Relaxed crystal structures

CaEuN (R3m), relaxed in r2SCAN+rVV10:
{"group": "R3m", "cell": {"a": 3.593, "c": 19.345}, "sites": [["Ca", "3a", 0, 0, 0], ["Eu", "3a", 0, 0, 0.4707], ["N", "3a", 0, 0, 0.7363]]}

Ca2MnN3 (Immm), relaxed in r2SCAN+rVV10:
{"group": "Immm", "cell": {"a": 3.673, "b": 3.448, "c": 12.439}, "sites": [["Mn", "2a", 0, 0, 0], ["N", "2b", 0.5, 0, 0], ["Ca", "4i", 0, 0, 0.3464], ["N", "4i", 0, 0, 0.1519]]}

CaMnN2 (R-3m), relaxed in r2SCAN+rVV10:
{"group": "R-3m", "cell": {"a": 3.061, "c": 15.779}, "sites": [["Ca", "3a", 0, 0, 0], ["Mn", "3b", 0, 0, 0.5], ["N", "6c", 0, 0, 0.2328]]}

CaCrN2 (R-3m), relaxed in r2SCAN+rVV10:
{"group": "R-3m", "cell": {"a": 3.073, "c": 15.835}, "sites": [["Ca", "3a", 0, 0, 0], ["Cr", "3b", 0, 0, 0.5], ["N", "6c", 0, 0, 0.2332]]}

CaMnN2 (R-3m), relaxed in PBE:
{"group": "R-3m", "cell": {"a": 3.087, "c": 15.797}, "sites": [["Ca", "3a", 0, 0, 0], ["Mn", "3b", 0, 0, 0.5], ["N", "6c", 0, 0, 0.2325]]}
